Relaxed structures from a DFT study of O in place of N at the 180° domain wall on (21-30) in wurtzite AlN

They can include metastable forms and reference structures, such as a clean host or a free molecule. Learned potentials proposed many of the starting structures, and made any amorphous part.

The defect with the wall at one place (Al108N107O, charge +1), relaxed in r2SCAN+rVV10:
216
Lattice="9.8285 0 0 0 8.3758 0 -0.0001 2.9919 28.0527" pbc="T T T"
N 2.596 0.243 0.38
N 7.51 0.243 0.379
Al 4.52 0.256 0.386
Al 9.434 0.256 0.385
N 0.138 2.026 0.727
Al 2.063 2.012 0.728
N 5.053 2.026 0.727
Al 6.977 2.012 0.728
N 2.593 5.635 1.421
Al 4.522 5.639 1.427
N 7.508 5.635 1.421
Al 9.436 5.639 1.427
N 0.152 7.425 1.749
Al 2.047 7.418 1.737
N 5.066 7.425 1.749
Al 6.961 7.418 1.737
N 2.607 2.64 2.439
Al 4.505 2.639 2.432
N 7.521 2.64 2.439
Al 9.419 2.639 2.432
N 0.151 4.429 2.786
Al 2.049 4.433 2.775
N 5.065 4.429 2.786
Al 6.963 4.433 2.775
N 2.605 8.023 3.473
Al 4.506 8.025 3.473
N 7.519 8.023 3.474
Al 9.42 8.025 3.473
N 0.148 1.443 3.821
Al 2.051 1.44 3.815
N 5.062 1.443 3.821
Al 6.965 1.44 3.816
N 2.605 5.029 4.511
Al 4.507 5.03 4.508
N 7.519 5.029 4.512
Al 9.421 5.03 4.507
Al 2.052 6.825 4.847
Al 6.966 6.824 4.848
N 0.148 6.825 4.857
N 5.062 6.825 4.857
N 2.605 2.039 5.549
Al 4.508 2.04 5.54
N 7.52 2.039 5.549
Al 9.422 2.039 5.54
N 0.148 3.834 5.895
Al 2.051 3.834 5.884
N 5.062 3.834 5.895
Al 6.965 3.834 5.884
N 2.605 7.423 6.585
Al 4.508 7.424 6.575
N 7.52 7.423 6.586
Al 9.422 7.424 6.575
N 0.148 0.842 6.932
Al 2.051 0.842 6.919
N 5.062 0.842 6.931
Al 6.965 0.842 6.92
N 2.604 4.433 7.622
Al 4.507 4.433 7.611
N 7.519 4.432 7.623
Al 9.421 4.432 7.61
N 0.148 6.226 7.97
Al 2.052 6.227 7.954
N 5.061 6.228 7.969
Al 6.964 6.227 7.956
Al 4.507 1.441 8.646
Al 9.421 1.441 8.645
N 2.604 1.44 8.659
N 7.519 1.44 8.66
N 0.147 3.236 9.005
Al 2.051 3.235 8.988
N 5.06 3.236 9.004
Al 6.962 3.234 8.988
N 2.602 6.826 9.697
Al 4.507 6.828 9.682
N 7.519 6.825 9.7
Al 9.42 6.829 9.677
N 0.147 8.621 10.045
Al 2.051 8.621 10.027
N 5.06 8.621 10.042
Al 6.962 8.622 10.029
N 2.603 3.835 10.729
Al 4.507 3.833 10.718
N 7.515 3.835 10.73
Al 9.414 3.832 10.711
N 0.148 5.623 11.086
Al 2.054 5.626 11.057
N 5.057 5.63 11.08
Al 6.958 5.626 11.063
N 2.6 9.221 11.769
Al 4.507 9.218 11.758
N 7.519 9.222 11.773
Al 9.419 9.221 11.754
Al 2.053 2.639 12.092
N 5.056 2.64 12.116
Al 6.956 2.642 12.098
N 0.148 2.651 12.117
Al 9.405 6.276 12.743
N 2.58 6.223 12.806
Al 4.499 6.232 12.79
N 7.532 6.218 12.814
Al 2.052 8.03 13.143
N 5.056 8.017 13.146
Al 6.956 8.026 13.143
N 0.146 8.018 13.156
N 2.584 3.247 13.835
Al 4.498 3.229 13.837
Al 9.406 3.175 13.826
N 7.535 3.259 13.838
O 0.172 5.03 14.181
Al 2.123 5.031 14.183
N 5.041 5.029 14.182
Al 6.933 5.034 14.186
N 2.608 8.623 14.869
Al 4.505 8.625 14.879
N 7.52 8.627 14.869
Al 9.41 8.633 14.884
N 0.14 2.046 15.196
Al 2.073 2.029 15.202
N 5.044 2.036 15.193
Al 6.97 2.035 15.196
N 2.561 5.635 15.889
N 7.537 5.643 15.869
Al 4.507 5.655 15.9
Al 9.433 5.679 15.95
N 0.147 7.428 16.224
Al 2.072 7.424 16.241
N 5.048 7.418 16.234
Al 6.972 7.417 16.233
Al 0.244 2.644 17.018
N 2.164 2.634 16.997
Al 5.148 2.65 17.01
N 7.075 2.639 16.991
N 4.615 4.424 17.337
N 9.543 4.421 17.331
Al 2.692 4.4 17.363
Al 7.606 4.401 17.351
N 2.166 8.027 18.034
N 7.081 8.026 18.027
Al 0.242 8.035 18.06
Al 5.153 8.031 18.055
Al 2.716 9.809 18.37
N 4.609 9.817 18.36
Al 7.623 9.81 18.363
N 9.52 9.817 18.359
N 7.068 5.033 19.044
Al 0.257 5.034 19.066
N 2.151 5.033 19.054
Al 5.168 5.033 19.059
Al 2.712 6.826 19.406
N 4.609 6.822 19.398
Al 7.623 6.827 19.401
N 9.522 6.821 19.394
Al 0.253 10.417 20.104
N 2.154 10.415 20.086
Al 5.168 10.418 20.102
N 7.069 10.415 20.083
Al 2.71 3.832 20.446
N 4.612 3.836 20.43
Al 7.621 3.832 20.442
N 9.524 3.835 20.429
Al 0.252 7.423 21.138
N 2.153 7.422 21.123
Al 5.167 7.423 21.138
N 7.069 7.421 21.121
Al 2.707 9.217 21.478
N 4.611 9.217 21.468
Al 7.621 9.217 21.476
N 9.525 9.217 21.468
Al 0.25 4.431 22.17
N 2.153 4.431 22.159
Al 5.165 4.432 22.169
N 7.068 4.431 22.157
Al 2.708 6.226 22.514
N 4.61 6.226 22.506
Al 7.622 6.226 22.513
N 9.524 6.225 22.505
Al 0.25 9.816 23.207
N 2.153 9.815 23.197
Al 5.164 9.816 23.207
N 7.068 9.815 23.196
Al 2.709 3.235 23.547
N 4.611 3.236 23.541
Al 7.623 3.235 23.545
N 9.525 3.235 23.541
Al 0.251 6.824 24.239
N 2.153 6.822 24.233
Al 5.165 6.825 24.239
N 7.068 6.822 24.232
Al 2.709 8.615 24.581
N 4.611 8.618 24.58
Al 7.624 8.615 24.58
N 9.525 8.618 24.58
Al 0.252 3.832 25.279
N 2.151 3.835 25.268
Al 5.166 3.832 25.279
N 7.065 3.835 25.267
Al 2.711 5.625 25.623
N 4.608 5.625 25.615
Al 7.625 5.625 25.622
N 9.523 5.624 25.614
Al 0.255 9.223 26.317
N 2.149 9.216 26.305
Al 5.169 9.223 26.317
N 7.064 9.216 26.304
Al 2.694 11.002 26.627
N 4.622 11.005 26.632
Al 7.608 11.002 26.626
N 9.536 11.005 26.632
N 2.163 6.238 27.327
N 7.077 6.238 27.327
Al 0.238 6.252 27.326
Al 5.152 6.252 27.326
Al 2.695 8.009 27.668
N 4.62 8.021 27.674
Al 7.609 8.009 27.668
N 9.534 8.021 27.674

The defect with the wall at one place (Al108N107O, charge +1), relaxed in r2SCAN+rVV10:
216
Lattice="9.8285 0 0 0 8.3758 0 -0.0001 2.9919 28.0527" pbc="T T T"
N 2.596 0.243 0.379
N 7.51 0.243 0.38
Al 4.52 0.256 0.386
Al 9.435 0.256 0.386
N 0.138 2.026 0.727
Al 2.063 2.012 0.728
N 5.053 2.026 0.727
Al 6.977 2.012 0.728
N 2.593 5.635 1.421
Al 4.522 5.639 1.428
N 7.508 5.635 1.421
Al 9.436 5.639 1.428
N 0.152 7.425 1.749
Al 2.046 7.418 1.737
N 5.066 7.425 1.749
Al 6.961 7.418 1.738
N 2.607 2.64 2.439
Al 4.505 2.639 2.432
N 7.521 2.64 2.439
Al 9.419 2.639 2.431
N 0.15 4.429 2.786
Al 2.049 4.433 2.775
N 5.064 4.429 2.786
Al 6.963 4.433 2.775
N 2.604 8.022 3.474
Al 4.506 8.025 3.473
N 7.518 8.022 3.474
Al 9.42 8.025 3.473
N 0.147 1.443 3.821
Al 2.05 1.44 3.815
N 5.061 1.443 3.821
Al 6.964 1.44 3.816
N 2.605 5.029 4.512
Al 4.506 5.03 4.508
N 7.519 5.029 4.512
Al 9.421 5.03 4.508
Al 2.051 6.824 4.847
Al 6.965 6.824 4.848
N 0.147 6.824 4.857
N 5.062 6.825 4.857
N 2.604 2.039 5.549
Al 4.507 2.04 5.54
N 7.519 2.039 5.549
Al 9.421 2.039 5.54
N 0.147 3.833 5.896
Al 2.05 3.833 5.884
N 5.061 3.834 5.896
Al 6.964 3.833 5.885
N 2.604 7.423 6.585
Al 4.507 7.424 6.575
N 7.519 7.422 6.587
Al 9.421 7.423 6.575
N 0.147 0.842 6.932
Al 2.05 0.842 6.919
N 5.061 0.842 6.931
Al 6.964 0.842 6.92
N 2.604 4.432 7.622
Al 4.506 4.433 7.611
N 7.518 4.432 7.623
Al 9.42 4.432 7.61
N 0.147 6.226 7.971
Al 2.051 6.226 7.954
N 5.061 6.227 7.969
Al 6.963 6.226 7.957
Al 4.506 1.441 8.646
Al 9.42 1.441 8.645
N 2.603 1.44 8.658
N 7.518 1.44 8.66
N 0.146 3.235 9.006
Al 2.05 3.235 8.989
N 5.059 3.236 9.005
Al 6.961 3.234 8.989
N 2.602 6.825 9.697
Al 4.506 6.828 9.682
N 7.518 6.824 9.701
Al 9.419 6.828 9.678
N 0.146 8.62 10.044
Al 2.05 8.621 10.027
N 5.059 8.621 10.041
Al 6.961 8.621 10.028
N 2.603 3.835 10.73
Al 4.506 3.834 10.719
N 7.514 3.834 10.732
Al 9.413 3.832 10.712
N 0.147 5.623 11.088
Al 2.053 5.626 11.058
N 5.056 5.631 11.082
Al 6.958 5.626 11.064
N 2.6 9.221 11.767
Al 4.506 9.218 11.755
N 7.518 9.221 11.771
Al 9.418 9.22 11.752
N 0.147 2.648 12.117
Al 2.053 2.638 12.095
N 5.056 2.638 12.116
Al 6.957 2.64 12.101
N 2.579 6.226 12.807
Al 4.499 6.232 12.792
N 7.533 6.219 12.817
Al 9.408 6.271 12.75
Al 2.052 8.034 13.143
N 5.056 8.019 13.145
Al 6.956 8.029 13.144
N 0.146 8.019 13.154
N 2.579 3.242 13.837
Al 4.498 3.23 13.832
Al 9.407 3.178 13.822
N 7.533 3.254 13.84
O 0.169 5.03 14.179
Al 2.125 5.03 14.179
N 5.037 5.03 14.182
Al 6.932 5.031 14.178
N 2.605 8.628 14.868
Al 4.505 8.62 14.875
N 7.518 8.63 14.869
Al 9.412 8.624 14.88
N 0.15 2.049 15.214
Al 2.051 2.037 15.232
N 5.059 2.04 15.21
Al 6.955 2.043 15.229
N 2.587 5.627 15.898
Al 4.496 5.637 15.924
N 7.536 5.626 15.889
Al 9.401 5.66 15.989
N 0.143 7.416 16.219
Al 2.074 7.425 16.233
N 5.044 7.414 16.23
Al 6.969 7.421 16.227
N 2.596 2.649 16.927
Al 4.521 2.661 16.932
N 7.507 2.652 16.926
Al 9.427 2.66 16.938
N 0.145 4.431 17.257
Al 2.071 4.415 17.282
N 5.048 4.437 17.268
Al 6.969 4.417 17.276
N 2.164 8.021 18.027
Al 5.153 8.034 18.049
N 7.079 8.019 18.024
Al 0.244 8.037 18.052
Al 2.701 9.791 18.393
N 4.624 9.805 18.375
Al 7.606 9.789 18.391
N 9.535 9.804 18.373
Al 0.242 5.042 19.095
N 2.166 5.037 19.068
Al 5.152 5.043 19.092
N 7.082 5.037 19.064
Al 2.714 6.821 19.402
N 4.607 6.827 19.398
Al 7.625 6.82 19.399
N 9.522 6.826 19.392
Al 0.255 10.416 20.096
N 2.152 10.417 20.088
Al 5.17 10.417 20.096
N 7.067 10.417 20.087
Al 2.712 3.833 20.439
N 4.61 3.831 20.433
Al 7.624 3.834 20.436
N 9.524 3.83 20.43
Al 0.253 7.427 21.138
N 2.155 7.424 21.12
Al 5.168 7.428 21.138
N 7.07 7.424 21.119
Al 2.71 9.217 21.481
N 4.612 9.22 21.469
Al 7.623 9.217 21.48
N 9.526 9.22 21.468
Al 0.253 4.43 22.172
N 2.154 4.43 22.158
Al 5.167 4.431 22.172
N 7.069 4.43 22.157
Al 2.708 6.225 22.511
N 4.612 6.226 22.503
Al 7.622 6.225 22.511
N 9.526 6.225 22.502
Al 0.251 9.816 23.207
N 2.154 9.816 23.198
Al 5.165 9.817 23.207
N 7.069 9.816 23.197
Al 2.71 3.235 23.546
N 4.612 3.236 23.542
Al 7.624 3.236 23.546
N 9.526 3.236 23.541
Al 0.252 6.825 24.238
N 2.155 6.822 24.232
Al 5.166 6.825 24.238
N 7.069 6.822 24.231
Al 2.71 8.615 24.581
N 4.612 8.618 24.58
Al 7.625 8.615 24.581
N 9.526 8.618 24.58
Al 0.253 3.832 25.279
N 2.151 3.835 25.267
Al 5.167 3.832 25.28
N 7.066 3.835 25.267
Al 2.712 5.625 25.622
N 4.609 5.625 25.614
Al 7.626 5.625 25.622
N 9.523 5.625 25.613
Al 0.255 9.223 26.317
N 2.15 9.216 26.305
Al 5.17 9.223 26.317
N 7.064 9.216 26.305
Al 2.694 11.002 26.626
N 4.623 11.005 26.633
Al 7.608 11.002 26.626
N 9.537 11.005 26.632
N 2.163 6.238 27.326
N 7.078 6.238 27.326
Al 0.238 6.252 27.326
Al 5.153 6.252 27.326
Al 2.696 8.009 27.668
N 4.62 8.022 27.674
Al 7.61 8.009 27.668
N 9.534 8.022 27.674
